Relaxed structures from a DFT study of an As dangling bond (backed by one As, one Ga and one In) near the interface of Al2O3 on As-terminated In0.5Ga0.5As(001)

They can include metastable forms and reference structures, such as a clean host or a free molecule. Learned potentials proposed many of the starting structures, and made any amorphous part.

A reaction's end (Al58As56Ga24H5In24O81, charge +1), relaxed in r2SCAN:
248
Lattice="11.849 0 0 0 11.7451 0 -0.5169 -0.4714 31.2563" pbc="T T T"
As 0.924 0.732 0.229
As 7.943 2.068 0.246
As 4.135 4.715 0.213
As 8.12 7.744 0.26
As 10.651 4.85 0.41
H 5.241 5.743 0.4
As 0.675 6.513 0.501
As 9.602 9.706 0.642
As 3.482 9.379 0.652
In 5.812 8.739 1.548
In 11.804 2.763 1.562
Ga 2.648 11.49 1.623
Ga 8.524 0.012 1.749
In 5.722 2.952 1.682
Ga 2.618 5.721 1.905
Ga 9.007 5.951 1.868
In 11.694 8.623 1.886
As 4.107 1.323 3.02
As 10.081 1.403 3.11
As 7.386 4.431 3.11
As 4.171 7.216 3.172
As 7.255 10.187 3.218
As 1.412 4.124 3.301
As 1.39 10.149 3.311
As 10.136 7.302 3.518
In 5.654 -0.065 4.642
Ga 8.688 2.85 4.576
Ga 2.848 2.742 4.678
In 5.718 5.745 4.68
Ga 2.804 8.658 4.68
In 11.586 11.644 4.668
In 11.718 5.66 4.776
Ga 8.654 8.769 4.77
As 1.42 1.315 6.13
As 7.32 1.383 6.078
As 4.123 10.173 6.145
As 4.165 4.234 6.156
As 10.018 4.249 6.16
As 1.447 7.204 6.17
As 7.282 7.248 6.161
As 10.038 10.206 6.201
Ga 8.668 -0.065 7.594
In 5.764 2.801 7.637
In 11.675 2.8 7.594
Ga 2.791 5.722 7.597
Ga 8.668 5.773 7.597
In 5.713 8.723 7.641
In 11.662 8.685 7.611
Ga 2.76 11.61 7.622
As 4.138 1.338 9.093
As 10.054 1.357 9.063
As 1.404 4.293 9.066
As 7.321 4.319 9.096
As 4.119 7.201 9.062
As 10.032 7.232 9.076
As 1.402 10.156 9.097
As 7.331 10.207 9.076
In 11.655 -0.095 10.541
Ga 2.775 2.833 10.526
Ga 8.716 2.845 10.506
In 11.618 5.736 10.526
Ga 2.756 8.642 10.527
Ga 8.678 8.732 10.541
In 5.759 -0.098 10.582
In 5.686 5.76 10.567
As 1.377 1.423 11.995
As 7.367 1.433 12.012
As 10.064 4.246 12.028
As 1.352 7.197 11.999
As 7.281 7.257 11.998
As 4.171 10.088 11.954
As 10.073 10.187 12.023
As 4.112 4.272 12.058
Ga 2.794 -0.131 13.277
Ga 8.629 5.732 13.371
Ga 8.775 0.003 13.45
In 5.789 2.867 13.54
Ga 2.654 5.701 13.478
In -0.203 8.684 13.492
In -0.173 2.858 13.594
In 5.712 8.676 13.568
As 4.131 1.278 14.769
As 9.96 7.139 14.847
As 1.428 10.282 14.784
As 3.963 7.166 14.934
As 7.382 10.324 14.854
As 7.314 4.443 15.039
As 10.105 1.401 15.123
As 1.371 4.31 15.161
Ga 8.559 8.663 16.207
Ga 2.837 8.915 16.303
In 5.626 -0.145 16.36
Ga 2.801 2.587 16.386
In 0.019 -0.023 16.535
Ga 8.686 2.971 16.479
In 5.482 5.724 16.518
In 11.515 5.855 16.547
As 6.535 7.953 17.524
As 10.749 9.468 17.45
As 0.723 8.041 17.619
As 4.581 3.55 17.727
H 8.441 0.354 17.756
As 2.188 0.628 17.79
As 7.326 1.387 17.776
As 4.693 9.641 17.839
As 9.985 4.51 18.246
Al 3.025 3.951 19.428
O 1.415 4.656 19.741
H 2.211 9.357 19.74
O 9.702 11.402 19.729
O 6.897 5.911 19.829
O -0.006 1.956 19.935
Al -0.16 3.744 19.854
Al 6.936 7.839 19.922
Al 8.653 5.71 19.978
H 2.358 10.021 20.042
Al 1.576 1.083 20.086
Al 7.456 1.756 20.21
O 6.966 9.61 20.175
O 4.546 0.339 20.324
O 8.812 7.494 20.379
Al 10.42 1.012 20.486
O 9.145 2.297 20.507
Al 8.369 10.654 20.507
O 2.764 2.488 20.599
O 3.831 5.155 20.553
Al 5.662 10.816 20.639
O 6.075 2.789 20.714
Al 4.487 1.942 20.803
O 7.17 0.158 20.935
Al 5.48 5.748 20.873
Al 2.134 5.829 21.036
O 5.461 7.518 21.078
O 1.143 -0.07 21.313
O 2.65 7.49 21.422
O 11.152 3.857 21.578
O 8.749 4.946 21.599
O 0.385 6.387 21.593
Al 9.863 8.232 21.675
O -0.292 8.897 21.83
O 9.132 9.852 21.887
Al 9.348 3.304 22.004
Al 4.148 8.313 22.017
O 4.759 10.027 22.018
O 10.5 0.728 22.272
O 6.244 5.126 22.398
Al 1.093 7.85 22.379
Al 0.668 10.408 22.369
O 4.396 2.657 22.512
Al 6.175 3.328 22.467
O 1.986 4.764 22.502
O 7.794 2.542 22.624
Al 0.182 4.986 22.625
Al 2.718 3.224 22.819
Al 7.929 5.881 22.927
O 9.291 7.148 22.988
O 1.954 9.396 23.018
Al 9.742 10.835 23.223
Al 11.418 1.825 23.338
O 1.244 2.421 23.325
Al 4.804 10.967 23.585
O 5.898 0.744 23.724
O 10.107 2.988 23.666
O 4.113 7.709 23.72
O 11.42 10.716 23.817
O 8.481 0.014 24.01
Al 7.482 1.472 24.007
O 3.545 0.504 24.125
O 1.233 7.304 24.084
O 7.097 7.048 24.225
O 6.122 3.143 24.31
O -0.401 5.162 24.314
Al 4.646 1.926 24.445
O 8.316 4.836 24.385
O 6.146 10.009 24.378
O 9.066 9.427 24.53
O 3.23 3.292 24.638
Al 8.813 7.705 24.627
Al 2.589 8.561 24.563
Al 5.402 7.172 24.788
Al 9.965 4.279 24.9
O 3.777 9.956 24.851
O -0.038 1.376 25.018
Al 7.729 10.441 24.971
Al 6.687 4.612 25.12
Al 1.513 2.366 25.234
O 5.124 5.467 25.274
Al 0.817 6.086 25.315
Al -0.131 -0.314 25.405
Al 3.028 -0.315 25.678
O 7.902 1.649 25.804
Al 3.611 4.608 25.826
O 2.473 5.882 25.935
O 1.362 10.718 25.935
O 9.577 6.947 25.957
Al 5.332 9.835 25.998
O 2.462 1.282 26.291
O 4.949 1.951 26.264
O 0.971 3.659 26.256
O 5.341 8.077 26.319
O 2.247 8.417 26.323
O 9.864 3.436 26.446
O 10.315 0.009 26.484
Al 9.534 1.644 26.6
O 7.121 10.243 26.604
Al 6.564 2.305 26.772
O 6.824 4.07 26.762
O 0.301 6.694 26.903
O 4.422 11.092 26.886
Al 10.59 7.53 27.246
O 11.153 9.228 27.264
Al 1.146 9.532 27.345
Al 3.504 2.017 27.545
O 3.52 3.837 27.458
Al 2.149 6.958 27.478
Al 1.101 3.636 27.991
Al 10.631 10.798 27.997
Al 5.214 7.597 28.051
O 3.842 6.502 28.244
Al 9.696 3.687 28.3
Al 7.699 9.996 28.269
O 9.384 1.91 28.37
O 6.905 1.996 28.435
Al 6.761 4.824 28.358
O 6.597 6.56 28.431
O 8.418 8.441 28.367
O 0.472 11.107 28.377
O 1.859 2.112 28.626
O 11.352 4.082 28.697
O 1.685 5.275 28.704
O 1.778 8.42 28.666
O 9.057 11.093 28.732
Al 4.757 11.196 28.654
O 8.47 4.89 28.766
O 10.347 6.736 28.837
O 4.707 9.133 28.79
O 4.459 1.316 28.906
Al 3.622 4.872 28.983
O 6.552 11.147 29.024
Al 8.448 6.838 29.096
Al 8.008 0.784 29.215
O 5.428 4.075 29.226
O 2.979 11.015 29.189
Al 1.557 0.438 29.353
Al -0.085 5.712 29.358
Al 3.063 9.252 29.587
Al 5.675 2.332 29.706
H 9.511 9.435 30.47

A reaction's end (Al58As56Ga24H5In24O81, charge +1), relaxed in r2SCAN:
248
Lattice="11.849 0 0 0 11.7451 0 -0.5169 -0.4714 31.2563" pbc="T T T"
As 0.929 0.726 0.22
As 7.939 2.058 0.244
As 4.13 4.697 0.199
As 8.126 7.745 0.254
As 10.661 4.832 0.405
H 5.24 5.719 0.387
As 0.683 6.501 0.513
As 3.474 9.346 0.635
As 9.614 9.7 0.638
In 11.81 2.747 1.568
In 5.796 8.716 1.566
Ga 2.651 11.459 1.606
In 5.722 2.93 1.701
Ga 8.532 -0.004 1.759
Ga 2.631 5.703 1.917
Ga 9.012 5.936 1.858
In 11.697 8.609 1.901
As 4.107 1.292 3.02
As 10.094 1.38 3.117
As 7.396 4.413 3.114
As 4.194 7.182 3.189
As 7.264 10.164 3.218
As 1.424 4.102 3.306
As 1.405 10.129 3.315
As 10.14 7.276 3.52
Ga 8.699 2.827 4.583
In 5.666 11.658 4.649
Ga 2.855 2.713 4.688
In 5.726 5.71 4.702
Ga 2.819 8.632 4.684
In 11.596 11.615 4.681
In 11.729 5.637 4.784
Ga 8.661 8.743 4.78
As 1.433 1.284 6.142
As 7.334 1.357 6.087
As 4.181 4.194 6.174
As 10.033 4.222 6.168
As 1.467 7.176 6.175
As 7.296 7.219 6.175
As 4.14 10.143 6.153
As 10.05 10.173 6.216
Ga 8.681 -0.091 7.611
In 11.687 2.771 7.607
Ga 2.808 5.693 7.61
Ga 8.685 5.743 7.61
In 11.682 8.649 7.626
Ga 2.776 11.576 7.634
In 5.779 2.765 7.657
In 5.731 8.696 7.657
As 4.159 1.293 9.111
As 10.073 1.328 9.081
As 1.423 4.259 9.079
As 7.344 4.284 9.111
As 4.145 7.168 9.081
As 10.057 7.194 9.093
As 1.427 10.116 9.113
As 7.347 10.178 9.099
In 11.668 -0.142 10.55
Ga 2.793 2.794 10.534
Ga 8.738 2.816 10.533
In 5.768 -0.14 10.618
In 5.719 5.732 10.585
In 11.638 5.693 10.551
Ga 2.786 8.61 10.553
Ga 8.71 8.702 10.557
As 1.401 1.369 11.997
As 7.389 1.395 12.034
As 1.375 7.161 12.013
As 7.326 7.223 12.017
As 4.197 10.041 12.012
As 10.094 10.156 12.049
As 4.137 4.235 12.063
As 10.09 4.206 12.07
Ga 2.804 -0.164 13.313
Ga 8.675 5.718 13.418
Ga 8.786 -0.031 13.488
In 5.813 2.839 13.55
Ga 2.688 5.668 13.48
In -0.17 8.653 13.51
In -0.149 2.773 13.604
In 5.787 8.643 13.608
As 4.159 1.243 14.787
As 1.442 10.238 14.84
As 4.032 7.111 14.931
As 9.989 7.155 14.901
As 7.462 10.264 14.925
As 1.408 4.235 15.138
As 7.339 4.413 15.058
As 10.153 1.318 15.163
Ga 2.886 8.85 16.271
In 5.652 -0.2 16.358
Ga 2.807 2.526 16.397
Ga 8.802 8.758 16.381
Ga 8.714 2.913 16.452
In 11.541 5.761 16.468
In -0.054 -0.239 16.644
In 5.53 5.703 16.563
As 0.824 7.919 17.511
As 6.578 7.971 17.499
H 8.429 0.329 17.757
As 2.148 0.598 17.79
As 7.326 1.373 17.769
As 4.571 3.516 17.764
As 4.687 9.621 17.875
As 10.75 9.424 18.016
As 9.977 4.511 18.235
H 1.186 7.577 18.948
Al 2.994 3.988 19.408
O 1.39 4.708 19.745
O 9.64 -0.244 19.752
O 6.845 5.877 19.788
Al -0.183 3.786 19.854
Al 8.591 5.68 19.94
Al 6.882 7.848 19.872
O -0.003 1.999 19.976
Al 1.596 1.131 20.053
Al 7.458 1.769 20.186
O 6.949 9.62 20.188
O 4.519 0.39 20.329
O 8.719 7.467 20.369
Al 10.407 1.077 20.494
O 9.134 2.343 20.539
O 3.805 5.196 20.538
Al 8.33 10.69 20.491
O 2.741 2.551 20.622
H -0.18 9.119 20.575
Al 5.618 10.84 20.589
Al 4.491 2.011 20.741
O 6.101 2.825 20.708
O 7.132 0.182 20.931
Al 5.466 5.743 20.859
Al 2.132 5.875 21.011
O 5.466 7.514 21.077
O 1.22 -0.043 21.28
O 2.656 7.557 21.387
O 11.13 3.929 21.58
O 8.713 4.984 21.597
O 0.374 6.475 21.605
Al 9.699 8.215 21.63
O -0.246 9.001 21.561
O 9.152 9.874 21.857
Al 9.325 3.359 22.018
Al 4.183 8.33 22.002
O 4.738 10.049 21.998
O 10.546 0.728 22.276
O 6.219 5.146 22.401
Al 1.161 7.886 22.377
Al 0.752 10.569 22.431
O 4.397 2.698 22.483
Al 6.168 3.345 22.462
O 1.979 4.831 22.489
Al 0.175 5.044 22.62
O 7.792 2.58 22.651
Al 2.711 3.265 22.751
Al 7.891 5.905 22.924
O 9.293 7.173 22.987
O 1.918 9.431 23.022
Al 9.735 10.876 23.202
Al 11.419 1.886 23.321
O 1.23 2.492 23.286
Al 4.797 10.998 23.56
O 5.879 0.768 23.72
O 10.104 3.024 23.67
O 4.096 7.729 23.705
O 11.411 10.658 23.794
O 8.47 0.045 23.986
Al 7.458 1.501 24.013
O 3.52 0.523 24.102
O 1.212 7.362 24.077
O 7.085 7.098 24.192
O 6.104 3.156 24.307
O 11.431 5.211 24.306
Al 4.622 1.952 24.429
O 8.296 4.872 24.388
O 6.138 10.035 24.356
O 9.054 9.456 24.496
O 3.217 3.312 24.61
Al 8.796 7.736 24.628
Al 2.594 8.59 24.584
Al 5.392 7.187 24.773
O 3.771 9.979 24.829
O 0.011 1.34 24.946
Al 9.954 4.316 24.909
Al 7.719 10.47 24.949
Al 6.67 4.61 25.126
Al 1.526 2.38 25.202
O 5.116 5.485 25.263
Al 0.793 6.135 25.308
Al -0.138 -0.323 25.391
Al 3.026 -0.294 25.67
O 7.874 1.652 25.809
Al 3.591 4.626 25.809
O 2.446 5.897 25.91
O 9.57 6.974 25.945
O 1.363 10.713 25.902
Al 5.333 9.852 25.981
O 0.945 3.648 26.234
O 2.455 1.295 26.28
O 4.928 1.969 26.252
O 5.331 8.093 26.298
O 2.258 8.429 26.33
O 9.843 3.451 26.443
O 10.316 0.047 26.462
Al 9.5 1.664 26.609
O 7.126 10.242 26.581
Al 6.538 2.311 26.784
O 6.811 4.075 26.765
O 0.281 6.74 26.885
O 4.424 11.108 26.865
O 11.144 9.261 27.244
Al 10.559 7.564 27.258
Al 1.143 9.548 27.343
O 3.498 3.855 27.441
Al 3.488 2.033 27.542
Al 2.125 6.963 27.487
Al 1.089 3.65 27.97
Al 5.196 7.61 28.036
Al 10.631 10.831 27.984
O 3.829 6.51 28.226
Al 7.707 9.994 28.248
Al 9.685 3.698 28.316
O 8.451 8.441 28.326
O 0.475 11.136 28.346
O 9.37 1.922 28.373
O 6.89 2 28.441
Al 6.75 4.846 28.356
O 6.587 6.584 28.416
O 1.853 2.131 28.614
Al 4.75 11.201 28.639
O 11.346 4.09 28.685
O 1.665 5.301 28.678
O 1.761 8.435 28.663
O 9.052 11.105 28.708
O 8.459 4.908 28.762
O 10.348 6.743 28.841
O 4.694 9.148 28.766
O 4.452 1.325 28.894
Al 3.615 4.881 28.976
O 6.55 11.141 28.999
Al 8.448 6.851 29.106
Al 7.988 0.781 29.221
O 5.416 4.086 29.208
O 2.971 11.025 29.165
Al 1.555 0.455 29.349
Al -0.098 5.712 29.379
Al 3.053 9.265 29.585
Al 5.659 2.344 29.717
H 9.538 9.431 30.469

A reaction's end (Al58As56Ga24H5In24O81, charge +1), relaxed in r2SCAN:
248
Lattice="11.849 0 0 0 11.7451 0 -0.5169 -0.4714 31.2563" pbc="T T T"
As 0.922 0.739 0.226
As 7.941 2.068 0.243
As 4.136 4.721 0.216
As 8.116 7.748 0.259
As 10.654 4.862 0.411
H 5.243 5.749 0.398
As 0.679 6.524 0.501
As 9.597 9.711 0.642
As 3.477 9.382 0.651
In 5.806 8.744 1.55
In 11.804 2.772 1.56
Ga 2.647 11.496 1.618
Ga 8.52 0.018 1.75
In 5.721 2.959 1.683
Ga 2.619 5.731 1.907
Ga 9.005 5.96 1.868
In 11.692 8.633 1.885
As 4.103 1.332 3.019
As 10.079 1.413 3.108
As 7.384 4.439 3.11
As 4.17 7.224 3.178
As 7.249 10.196 3.217
As 1.41 4.135 3.301
As 1.388 10.159 3.31
As 10.134 7.313 3.518
In 5.65 -0.054 4.642
Ga 8.686 2.86 4.576
Ga 2.844 2.753 4.678
In 5.716 5.752 4.681
Ga 2.8 8.669 4.68
In 11.583 11.655 4.666
In 11.715 5.67 4.776
Ga 8.65 8.781 4.769
As 1.415 1.329 6.13
As 7.314 1.397 6.079
As 4.116 10.187 6.146
As 4.16 4.246 6.157
As 10.013 4.263 6.16
As 1.441 7.219 6.171
As 7.277 7.261 6.161
As 10.031 10.22 6.199
Ga 8.662 -0.049 7.593
In 5.759 2.815 7.638
In 11.669 2.814 7.594
Ga 2.786 5.738 7.595
Ga 8.662 5.788 7.596
In 5.705 8.736 7.64
In 11.654 8.701 7.61
Ga 2.753 11.626 7.623
As 4.129 1.357 9.095
As 10.047 1.375 9.064
As 1.397 4.311 9.065
As 7.313 4.336 9.097
As 4.111 7.217 9.064
As 10.022 7.251 9.075
As 1.391 10.174 9.099
As 7.321 10.223 9.073
In 11.646 -0.075 10.545
Ga 2.768 2.856 10.527
Ga 8.71 2.864 10.506
In 11.61 5.756 10.522
Ga 2.744 8.659 10.526
Ga 8.665 8.749 10.54
In 5.75 -0.081 10.579
In 5.679 5.779 10.569
As 1.366 1.451 11.996
As 7.357 1.452 12.008
As 10.055 4.272 12.027
As 1.339 7.215 12.001
As 7.269 7.279 12.004
As 4.158 10.108 11.951
As 10.059 10.205 12.022
As 4.102 4.296 12.063
Ga 2.785 -0.105 13.27
Ga 8.759 0.02 13.449
Ga 8.624 5.757 13.375
In 5.783 2.888 13.536
Ga 2.643 5.727 13.485
In -0.222 8.7 13.49
In -0.179 2.895 13.595
In 5.689 8.696 13.57
As 4.125 1.298 14.765
As 1.401 10.316 14.768
As 3.936 7.198 14.949
As 9.946 7.163 14.866
As 7.356 10.348 14.853
As 7.31 4.461 15.039
As 10.088 1.435 15.108
As 1.361 4.341 15.176
Ga 8.514 8.683 16.208
Ga 2.805 8.971 16.302
In 5.616 -0.116 16.371
Ga 2.801 2.606 16.383
In 0.002 0.022 16.515
Ga 8.682 2.993 16.483
In 5.475 5.738 16.504
In 11.515 5.898 16.576
As 10.697 9.527 17.417
As 6.499 7.972 17.534
As 0.671 8.127 17.637
H 8.449 0.369 17.747
As 4.585 3.558 17.724
As 2.181 0.63 17.77
As 7.333 1.4 17.779
As 4.66 9.682 17.855
As 9.999 4.507 18.252
H 3.302 6.535 18.357
H 3.211 7.197 18.695
Al 3.036 3.925 19.443
O 1.428 4.637 19.746
O 9.703 11.388 19.73
O 6.9 5.899 19.827
O 0.009 1.934 19.942
Al -0.145 3.723 19.858
Al 6.934 7.827 19.923
Al 8.657 5.699 19.979
Al 1.591 1.046 20.074
Al 7.464 1.747 20.215
O 6.966 9.597 20.18
O 4.551 0.33 20.323
O 8.812 7.484 20.378
Al 10.431 0.994 20.486
O 9.157 2.28 20.509
Al 8.37 10.642 20.509
O 2.771 2.461 20.604
O 3.843 5.113 20.591
Al 5.661 10.803 20.636
O 6.079 2.778 20.717
Al 4.495 1.926 20.814
O 7.172 0.147 20.933
Al 5.488 5.729 20.879
Al 2.145 5.818 21.036
O 5.461 7.501 21.078
O 1.157 -0.14 21.263
O 2.65 7.496 21.4
O 11.16 3.842 21.579
O 8.756 4.934 21.6
O 0.394 6.373 21.585
Al 9.862 8.22 21.675
O -0.293 8.879 21.834
O 9.135 9.841 21.888
Al 9.356 3.292 22.002
Al 4.151 8.301 22.016
O 4.761 10.014 22.017
O 10.521 0.711 22.271
O 6.255 5.113 22.403
Al 1.096 7.836 22.376
Al 0.67 10.388 22.364
O 4.403 2.643 22.519
Al 6.181 3.317 22.47
O 1.988 4.753 22.506
O 7.8 2.528 22.621
Al 0.186 4.978 22.622
Al 2.724 3.212 22.816
Al 7.936 5.869 22.928
O 9.294 7.136 22.988
O 1.955 9.379 23.019
Al 9.749 10.818 23.227
Al 11.423 1.816 23.34
O 1.253 2.399 23.321
Al 4.808 10.954 23.584
O 5.904 0.731 23.726
O 10.11 2.974 23.666
O 4.115 7.694 23.716
O 11.428 10.703 23.818
O 8.487 0.003 24.007
Al 7.488 1.461 24.007
O 3.55 0.491 24.124
O 1.24 7.282 24.079
O 7.101 7.036 24.226
O 6.13 3.13 24.312
O -0.399 5.149 24.311
Al 4.65 1.914 24.445
O 8.322 4.824 24.386
O 6.151 9.995 24.376
O 9.07 9.417 24.529
O 3.233 3.281 24.638
Al 8.816 7.695 24.627
Al 2.591 8.546 24.562
Al 5.405 7.16 24.787
O 3.78 9.942 24.849
Al 9.97 4.267 24.899
O -0.034 1.368 25.02
Al 7.732 10.432 24.97
Al 6.692 4.601 25.12
Al 1.519 2.356 25.232
O 5.129 5.455 25.271
Al 0.824 6.067 25.314
Al -0.125 -0.323 25.405
Al 3.032 -0.326 25.677
O 7.907 1.637 25.804
Al 3.616 4.597 25.826
O 2.481 5.873 25.935
O 1.367 10.71 25.936
O 9.579 6.936 25.957
Al 5.335 9.824 25.996
O 2.467 1.272 26.289
O 4.952 1.942 26.263
O 0.975 3.654 26.251
O 5.343 8.065 26.318
O 2.247 8.407 26.321
O 9.868 3.425 26.446
O 10.319 -0.002 26.482
Al 9.538 1.633 26.601
O 7.124 10.234 26.603
Al 6.568 2.295 26.77
O 6.829 4.06 26.763
O 0.305 6.681 26.899
O 4.426 11.082 26.883
Al 10.596 7.517 27.243
O 11.156 9.216 27.262
Al 1.149 9.522 27.344
Al 3.506 2.008 27.544
O 3.522 3.827 27.458
Al 2.151 6.948 27.477
Al 1.103 3.629 27.988
Al 10.632 10.786 27.995
Al 5.216 7.588 28.052
O 3.844 6.494 28.244
Al 9.698 3.678 28.299
Al 7.699 9.988 28.268
O 9.387 1.901 28.371
O 6.908 1.986 28.433
Al 6.764 4.814 28.359
O 6.599 6.551 28.431
O 8.417 8.434 28.367
O 0.472 11.097 28.377
O 1.859 2.104 28.621
O 11.355 4.073 28.696
O 1.686 5.266 28.703
O 1.781 8.411 28.664
O 9.058 11.085 28.729
Al 4.758 11.187 28.652
O 8.473 4.881 28.767
O 10.349 6.728 28.835
O 4.708 9.125 28.788
O 4.461 1.307 28.905
Al 3.624 4.864 28.983
O 6.553 11.139 29.023
Al 8.449 6.831 29.096
Al 8.011 0.776 29.215
O 5.43 4.065 29.225
O 2.979 11.008 29.183
Al 1.556 0.431 29.35
Al -0.085 5.703 29.361
Al 3.063 9.246 29.585
Al 5.678 2.322 29.704
H 9.504 9.441 30.47

A reaction's end (Al58As56Ga24H5In24O81, charge +1), relaxed in HSE06:
248
Lattice="11.849 0 0 0 11.7451 0 -0.5169 -0.4714 31.2563" pbc="T T T"
As 0.934 0.738 0.215
As 7.947 2.068 0.246
As 4.16 4.687 0.201
As 10.649 4.802 0.344
As 8.117 7.746 0.252
H 5.265 5.713 0.405
As 0.653 6.479 0.425
As 3.477 9.348 0.638
As 9.6 9.688 0.639
In 11.8 2.753 1.554
In 5.796 8.716 1.563
Ga 2.656 11.469 1.601
In 5.716 2.922 1.7
Ga 8.525 -0.009 1.753
Ga 9.013 5.915 1.821
In 11.702 8.58 1.849
Ga 2.609 5.71 1.862
As 4.106 1.292 3.02
As 10.092 1.379 3.102
As 7.39 4.405 3.097
As 4.181 7.177 3.158
As 7.252 10.164 3.21
As 1.408 4.118 3.278
As 1.386 10.116 3.279
As 10.143 7.264 3.481
Ga 8.693 2.823 4.572
In 5.657 11.651 4.646
Ga 2.839 2.723 4.669
In 5.714 5.709 4.673
Ga 2.805 8.628 4.659
In 11.59 11.602 4.656
In 11.717 5.639 4.768
Ga 8.659 8.731 4.754
As 1.412 1.285 6.119
As 7.321 1.355 6.076
As 4.125 10.138 6.138
As 4.172 4.199 6.154
As 10.028 4.222 6.155
As 1.449 7.178 6.16
As 7.281 7.215 6.151
As 10.044 10.168 6.194
Ga 8.669 -0.098 7.595
In 5.763 2.765 7.639
In 11.673 2.767 7.593
Ga 2.793 5.694 7.595
Ga 8.671 5.743 7.596
In 11.667 8.649 7.611
In 5.717 8.69 7.637
Ga 2.758 11.579 7.618
As 4.145 1.296 9.096
As 10.061 1.324 9.068
As 1.402 4.259 9.067
As 7.322 4.284 9.096
As 4.132 7.17 9.068
As 10.044 7.197 9.082
As 1.401 10.119 9.101
As 7.326 10.174 9.083
In 11.648 -0.142 10.546
Ga 2.776 2.796 10.525
Ga 8.717 2.812 10.517
In 11.622 5.698 10.538
Ga 2.765 8.613 10.539
Ga 8.689 8.702 10.548
In 5.749 -0.142 10.599
In 5.698 5.728 10.572
As 1.379 1.372 11.991
As 7.355 1.398 12.022
As 10.074 4.205 12.049
As 1.355 7.162 12.008
As 7.293 7.224 12.005
As 4.177 10.046 11.997
As 10.073 10.157 12.047
As 4.122 4.236 12.06
Ga 2.787 -0.161 13.306
Ga 8.65 5.712 13.394
Ga 8.752 -0.027 13.477
Ga 2.669 5.668 13.482
In -0.192 8.651 13.505
In -0.167 2.785 13.591
In 5.785 2.833 13.552
In 5.744 8.634 13.593
As 4.127 1.249 14.805
As 1.417 10.245 14.833
As 4.006 7.11 14.949
As 9.963 7.141 14.875
As 7.396 10.265 14.899
As 10.133 1.332 15.139
As 1.381 4.241 15.144
As 7.309 4.417 15.053
Ga 8.781 8.783 16.311
Ga 2.845 8.857 16.279
In 5.621 -0.196 16.368
Ga 2.762 2.52 16.423
Ga 8.705 2.926 16.436
In 11.518 5.779 16.464
In -0.094 -0.231 16.618
In 5.517 5.707 16.575
As 0.725 7.979 17.498
As 6.556 7.975 17.5
H 8.426 0.332 17.733
As 7.323 1.375 17.748
As 2.115 0.573 17.809
As 4.558 3.495 17.78
As 10.633 9.472 17.933
As 4.669 9.604 17.882
As 10.006 4.503 18.245
H 1.021 7.627 18.955
Al 3.009 3.975 19.447
O 9.603 -0.216 19.746
O 1.417 4.702 19.791
O 6.893 5.884 19.782
Al -0.158 3.758 19.872
Al 6.941 7.862 19.872
O 0.019 1.969 20.022
Al 8.64 5.709 19.958
Al 1.59 1.046 20.111
Al 7.478 1.783 20.162
O 6.935 9.642 20.158
O 4.478 0.385 20.314
H 2.616 8.136 20.331
O 8.748 7.498 20.387
Al 10.403 1.068 20.507
O 9.15 2.358 20.526
Al 8.304 10.718 20.493
Al 5.608 10.857 20.547
O 3.841 5.208 20.56
Al 4.52 2.006 20.723
O 2.748 2.537 20.7
O 6.118 2.835 20.692
O 7.092 0.207 20.896
Al 5.524 5.733 20.857
Al 2.163 5.852 21.059
O 5.561 7.504 21.124
O 2.818 7.64 21.14
O 1.182 -0.157 21.311
O 11.16 3.932 21.589
O 8.741 4.977 21.598
O 0.514 6.428 21.693
Al 9.712 8.297 21.669
O 11.406 8.892 21.942
O 9.057 9.928 21.884
Al 9.341 3.349 22.015
Al 4.319 8.354 22.04
O 4.755 10.072 21.992
O 10.529 0.73 22.278
O 6.254 5.128 22.4
Al 0.62 10.398 22.391
O 4.452 2.656 22.489
Al 6.199 3.329 22.457
O 2.084 4.808 22.52
O 7.806 2.552 22.641
Al 2.753 3.2 22.691
Al 0.272 4.937 22.672
Al 0.764 7.837 22.698
Al 7.919 5.898 22.922
O 9.25 7.182 22.983
O 1.818 9.264 23.052
Al 9.726 10.863 23.233
Al 11.428 1.853 23.325
O 1.221 2.539 23.271
Al 4.802 11.003 23.57
O 10.103 2.986 23.655
O 4.088 7.682 23.677
O 5.905 0.745 23.772
O 11.407 10.751 23.845
O 8.468 0.038 24.023
Al 7.478 1.504 24.032
O 3.541 0.528 24.094
O 7.086 7.052 24.241
O 6.141 3.147 24.308
O -0.392 5.121 24.325
O 1.178 7.211 24.264
O 6.111 9.988 24.345
Al 4.651 1.948 24.433
O 8.328 4.856 24.379
O 9.032 9.446 24.508
O 3.243 3.311 24.596
Al 8.8 7.723 24.631
Al 2.57 8.525 24.601
Al 5.39 7.167 24.785
O 3.737 9.962 24.8
Al 9.958 4.265 24.892
Al 7.687 10.455 24.936
O 0.045 1.428 24.986
Al 6.7 4.621 25.107
Al 1.563 2.454 25.174
O 5.136 5.465 25.246
Al -0.103 -0.244 25.415
Al 0.851 5.849 25.478
Al 3.017 -0.28 25.649
O 7.899 1.673 25.824
Al 3.642 4.61 25.817
O 9.628 6.988 25.928
O 1.371 10.756 25.938
O 2.565 5.935 25.98
Al 5.301 9.841 25.974
O 2.467 1.344 26.244
O 1.036 3.833 26.177
O 4.948 1.985 26.252
O 5.3 8.084 26.298
O 9.882 3.445 26.448
O 2.249 8.458 26.35
O 10.355 0.086 26.486
Al 9.51 1.679 26.642
O 7.083 10.252 26.567
Al 6.556 2.337 26.778
O 6.826 4.097 26.752
O 4.404 11.118 26.84
O 0.331 6.635 27.018
Al 10.616 7.554 27.233
O 11.17 9.252 27.25
O 3.517 3.849 27.45
Al 1.158 9.578 27.366
Al 3.51 2.033 27.527
Al 2.206 7.01 27.503
Al 1.163 3.687 27.964
Al 10.634 10.825 27.981
Al 5.231 7.63 28.052
Al 7.683 10.034 28.232
Al 9.719 3.721 28.345
Al 6.778 4.852 28.349
O 3.869 6.541 28.284
O 8.388 8.482 28.347
O 6.905 2.03 28.436
O 9.386 1.952 28.4
O 6.609 6.587 28.404
O 0.473 11.126 28.368
O 1.848 2.129 28.569
O -0.453 4.141 28.613
Al 4.754 11.222 28.617
O 8.481 4.928 28.746
O 1.751 5.277 28.713
O 1.794 8.454 28.675
O 9.046 11.13 28.677
O 10.329 6.789 28.818
O 4.719 9.179 28.755
O 4.461 1.339 28.883
Al 3.648 4.892 28.99
O 6.546 11.185 28.983
Al 8.445 6.886 29.089
Al 7.996 0.809 29.22
O 5.44 4.102 29.205
Al -0.043 5.791 29.238
O 2.982 11.043 29.155
Al 1.557 0.463 29.346
Al 3.083 9.288 29.593
Al 5.67 2.357 29.709
H 9.482 9.447 30.463
